Relaxed structures: Fm-3m GeTe(100) on C2/m As2Te3(100)

5 cells of GeTe(100) on 2 of As2Te3(100), with [011] along [010]; the film is strained by −4.3% and −4.6% in the plane and −0.3% along its normal. The learned potential PET-MAD placed the film on the substrate, for up to three pairs of terminations. DFT then relaxed up to 6 Å on each side of the interface, with the rest of the substrate held and the rest of the film rigid, and the same atoms of each slab alone.

The interface (32 As, 40 Ge and 88 Te atoms), relaxed in r2SCAN+rVV10:
160
Lattice="4.0217 0 0 0 20.045 0 0 0 67.2" pbc="T T F"
Te 2.009 5.13 7.67
Te 2.009 15.152 7.67
As 4.021 6.503 8.87
As 4.021 16.526 8.87
Te 4.013 1.828 9.084
Te 4.013 11.85 9.084
As 2.002 3.485 10.21
As 2.002 13.507 10.21
Te 2.004 8.779 10.517
Te 2.004 18.802 10.517
Te 4.019 5.363 11.234
Te 4.019 15.385 11.234
As 4.012 0.605 11.545
As 4.012 10.628 11.545
Te 2.004 2.265 12.665
Te 2.004 12.288 12.665
As 2.011 7.554 12.84
As 2.011 17.576 12.84
Te 0 8.959 14.047
Te 0 18.982 14.047
Te 0 4.615 15.039
Te 0 14.637 15.039
As 2.011 6.02 16.246
As 2.011 16.042 16.246
Te 2.011 1.298 16.422
Te 2.011 11.32 16.422
As 0 2.949 17.531
As 0 12.971 17.531
Te 0 8.182 17.801
Te 0 18.204 17.801
Te 2.011 4.8 18.588
Te 2.011 14.823 18.588
As 2.011 0.011 18.858
As 2.011 10.034 18.858
Te 0 1.662 19.967
Te 0 11.685 19.967
As 0 6.962 20.143
As 0 16.985 20.143
Te 2.011 8.367 21.35
Te 2.011 18.39 21.35
Te 2.011 4.023 22.342
Te 2.011 14.046 22.342
As 0 5.428 23.549
As 0 15.45 23.549
Te 0 0.706 23.724
Te 0 10.728 23.724
As 2.011 2.357 24.834
As 2.011 12.379 24.834
Te 2.011 7.59 25.103
Te 2.011 17.612 25.103
Te 0 4.208 25.891
Te 0 14.231 25.891
As 0 9.442 26.161
As 0 19.464 26.161
Te 2.011 1.07 27.27
Te 2.011 11.093 27.27
As 2.011 6.37 27.446
As 2.011 16.393 27.446
Te 0 7.775 28.653
Te 0 17.798 28.653
Te 0 3.431 29.644
Te 0 13.454 29.644
As 2.011 4.833 30.846
Te 2.014 0.153 30.901
As 2.011 14.847 30.866
Te 2.011 10.109 31.071
As 0.002 1.77 32.063
As 0 11.785 32.189
Te 0.002 6.945 32.373
Te 0.002 17.045 32.38
Te 2.013 3.54 33.148
Te 2.012 13.622 33.207
As 2.013 18.967 33.347
As 2.012 8.817 33.447
Te 0.003 0.516 34.541
Te 0.001 10.454 34.604
As 0.003 5.646 34.656
As 0.002 15.972 34.766
Te 2.014 17.47 35.839
Te 2.014 6.987 35.911
Te 0.004 3.753 38.406
Te 0.003 19.756 38.55
Te 0.003 11.779 38.574
Ge 2.01 5.783 38.709
Te 0.003 15.738 38.682
Ge 2.01 1.726 38.807
Te 0.003 7.796 38.755
Ge 2.009 9.808 38.898
Ge 2.009 13.745 38.926
Ge 2.01 17.725 38.876
Ge 4.021 3.772 41.276
Ge 4.021 19.795 41.417
Ge 4.021 11.764 41.509
Ge 4.021 15.796 41.545
Te 2.013 1.766 41.576
Te 2.013 5.743 41.622
Ge 4.021 7.726 41.568
Te 2.013 9.767 41.656
Te 2.013 13.778 41.67
Te 2.013 17.797 41.676
Ge 2.01 1.754 44.613
Te 4.021 3.759 44.613
Ge 2.01 5.763 44.613
Te 4.021 7.768 44.613
Ge 2.01 9.772 44.613
Te 4.021 11.777 44.613
Ge 2.01 13.781 44.613
Te 4.021 15.786 44.613
Ge 2.01 17.79 44.613
Te 4.021 19.794 44.613
Te 2.01 1.754 47.576
Ge 4.021 3.759 47.576
Te 2.01 5.763 47.576
Ge 4.021 7.768 47.576
Te 2.01 9.772 47.576
Ge 4.021 11.777 47.576
Te 2.01 13.781 47.576
Ge 4.021 15.786 47.576
Te 2.01 17.79 47.576
Ge 4.021 19.794 47.576
Ge 2.01 1.754 50.54
Te 4.021 3.759 50.54
Ge 2.01 5.763 50.54
Te 4.021 7.768 50.54
Ge 2.01 9.772 50.54
Te 4.021 11.777 50.54
Ge 2.01 13.781 50.54
Te 4.021 15.786 50.54
Ge 2.01 17.79 50.54
Te 4.021 19.794 50.54
Te 2.01 1.754 53.503
Ge 4.021 3.759 53.503
Te 2.01 5.763 53.503
Ge 4.021 7.768 53.503
Te 2.01 9.772 53.503
Ge 4.021 11.777 53.503
Te 2.01 13.781 53.503
Ge 4.021 15.786 53.503
Te 2.01 17.79 53.503
Ge 4.021 19.794 53.503
Te 0.03 3.743 56.476
Te 0.03 7.752 56.476
Te 0.03 11.761 56.476
Te 0.03 15.77 56.476
Te 0.03 19.779 56.476
Ge 1.99 1.766 56.641
Ge 1.99 5.775 56.641
Ge 1.99 9.784 56.641
Ge 1.99 13.793 56.641
Ge 1.99 17.802 56.641
Ge 3.946 3.803 59.254
Ge 3.946 7.812 59.254
Ge 3.946 11.821 59.254
Ge 3.946 15.83 59.254
Ge 3.946 19.839 59.254
Te 2.06 1.739 59.523
Te 2.06 5.748 59.523
Te 2.06 9.757 59.523
Te 2.06 13.766 59.523
Te 2.06 17.775 59.523

The strained slab of Fm-3m GeTe(100) alone (40 Ge and 40 Te atoms), relaxed in r2SCAN+rVV10:
80
Lattice="4.0217 0 0 0 20.045 0 0 0 34.56" pbc="T T F"
Te 4.019 3.751 6.795
Te 4.019 7.76 6.795
Te 4.019 11.769 6.795
Te 4.019 15.777 6.795
Te 4.02 19.788 6.796
Ge 1.985 1.752 7.126
Ge 1.985 5.76 7.127
Ge 1.985 9.769 7.126
Ge 1.985 13.777 7.127
Ge 1.985 17.786 7.127
Ge 0.004 3.756 9.682
Ge 0.004 7.764 9.683
Ge 0.004 11.773 9.682
Ge 0.004 15.782 9.683
Ge 0.004 19.791 9.683
Te 2.029 1.749 9.867
Te 2.029 5.758 9.867
Te 2.029 9.767 9.867
Te 2.029 13.776 9.867
Te 2.029 17.785 9.867
Ge 2.016 1.75 12.834
Te 0.005 3.754 12.834
Ge 2.016 5.759 12.834
Te 0.005 7.763 12.834
Ge 2.016 9.768 12.834
Te 0.005 11.772 12.834
Ge 2.016 13.777 12.834
Te 0.005 15.781 12.834
Ge 2.016 17.786 12.834
Te 0.005 19.79 12.834
Te 2.016 1.75 15.798
Ge 0.005 3.754 15.798
Te 2.016 5.759 15.798
Ge 0.005 7.763 15.798
Te 2.016 9.768 15.798
Ge 0.005 11.772 15.798
Te 2.016 13.777 15.798
Ge 0.005 15.781 15.798
Te 2.016 17.786 15.798
Ge 0.005 19.79 15.798
Ge 2.016 1.75 18.761
Te 0.005 3.754 18.761
Ge 2.016 5.759 18.761
Te 0.005 7.763 18.761
Ge 2.016 9.768 18.761
Te 0.005 11.772 18.761
Ge 2.016 13.777 18.761
Te 0.005 15.781 18.761
Ge 2.016 17.786 18.761
Te 0.005 19.79 18.761
Te 2.016 1.75 21.725
Ge 0.005 3.754 21.725
Te 2.016 5.759 21.725
Ge 0.005 7.763 21.725
Te 2.016 9.768 21.725
Ge 0.005 11.772 21.725
Te 2.016 13.777 21.725
Ge 0.005 15.781 21.725
Te 2.016 17.786 21.725
Ge 0.005 19.79 21.725
Te 0.036 3.739 24.697
Te 0.036 7.748 24.697
Te 0.036 11.757 24.697
Te 0.036 15.766 24.697
Te 0.036 19.775 24.697
Ge 1.996 1.762 24.862
Ge 1.996 5.771 24.862
Ge 1.996 9.78 24.862
Ge 1.996 13.789 24.862
Ge 1.996 17.798 24.862
Ge 3.952 3.799 27.476
Ge 3.952 7.808 27.476
Ge 3.952 11.817 27.476
Ge 3.952 15.826 27.476
Ge 3.952 19.835 27.476
Te 2.066 1.735 27.745
Te 2.066 5.744 27.745
Te 2.066 9.753 27.745
Te 2.066 13.762 27.745
Te 2.066 17.771 27.745
